Relaxed structures: In0.3125Al0.6875P/Al0.375Ga0.625As on GaAs(001)

Each layer is strained to the substrate's lattice, and an alloy is one quasirandom cell.

A superlattice of the two layers (Al24As24Ga15In9P24), relaxed in r2SCAN:
96
Lattice="7.9917 0 0 0 7.9917 0 0 0 33.5611" pbc="T T T"
In 0.029 4.012 0.732
Al 3.967 4.016 0.749
In 0.033 7.975 0.729
In 3.964 7.978 0.723
P 5.898 4.095 2.109
P 2.093 3.996 2.227
P 5.994 7.901 2.194
P 2 0.007 2.314
Al 5.98 5.98 3.529
Al 2.013 2.015 3.587
In 5.979 2.02 3.564
Al 2.013 5.982 3.572
P 4.018 5.994 4.879
P 7.971 5.981 4.857
P 0.092 2.008 4.98
P 3.902 2 5.005
Al 4.002 4.03 6.232
Al 7.986 4.027 6.229
Al 4.001 7.959 6.235
Al 7.986 7.958 6.232
P 1.999 4.108 7.489
P 2.008 7.882 7.513
P 5.981 0 7.581
P 5.993 3.996 7.558
In 2.018 2.013 8.903
Al 5.977 2.013 8.909
Al 2.014 5.98 8.901
Al 5.979 5.979 8.897
P 3.987 5.895 10.237
P 0.009 5.992 10.15
P 7.892 1.996 10.27
P 4.099 2.095 10.355
In 0.005 4.034 11.737
Al 4 4.032 11.723
In 0.006 7.95 11.737
In 3.997 7.955 11.726
P 5.892 4.12 13.134
P 2.106 4 13.182
P 5.994 7.874 13.237
P 2.005 0 13.284
Al 2.021 2.022 14.543
Al 2.021 5.973 14.545
In 5.977 2.027 14.552
Al 5.976 5.97 14.587
P 0.106 2.018 15.936
P 0.014 5.967 15.86
P 3.985 5.988 15.904
P 3.895 2.002 15.977
Ga 0.027 4.012 17.236
Ga 3.974 4.013 17.25
Al 0.023 7.971 17.188
Ga 3.972 7.974 17.242
As 6.007 0.001 18.603
As 5.999 3.992 18.624
As 1.996 4.007 18.676
As 1.982 7.976 18.653
Al 5.996 1.991 20.032
Ga 5.996 5.995 20.027
Al 1.995 1.991 20.052
Ga 1.996 5.996 20.073
As 4.001 1.993 21.449
As 7.986 1.995 21.454
As 4.007 5.999 21.461
As 7.98 5.995 21.466
Al 4 0.004 22.872
Al 7.987 0.002 22.868
Ga 3.999 3.996 22.865
Al 7.987 3.992 22.861
As 5.995 -0.001 24.276
As 1.994 3.996 24.271
As 5.996 3.995 24.278
As 1.996 7.99 24.269
Ga 1.995 1.997 25.684
Ga 5.995 1.997 25.686
Ga 1.996 5.994 25.686
Ga 5.995 5.994 25.688
As 3.997 1.996 27.084
As 7.989 1.987 27.101
As 3.996 5.996 27.088
As 7.99 6.003 27.104
Ga 3.998 0.001 28.495
Al 7.987 0 28.534
Ga 3.998 3.996 28.483
Ga 7.987 3.995 28.491
As 2.017 0.013 29.92
As 5.971 0.006 29.938
As 2.002 3.982 29.883
As 5.987 3.987 29.901
Al 2.023 2.014 31.332
Al 5.964 2.013 31.346
Ga 2.02 5.976 31.282
Ga 5.964 5.975 31.323
As 0.018 5.992 32.645
As 0.004 1.998 32.677
As 3.968 5.894 32.747
As 3.987 2.106 32.785
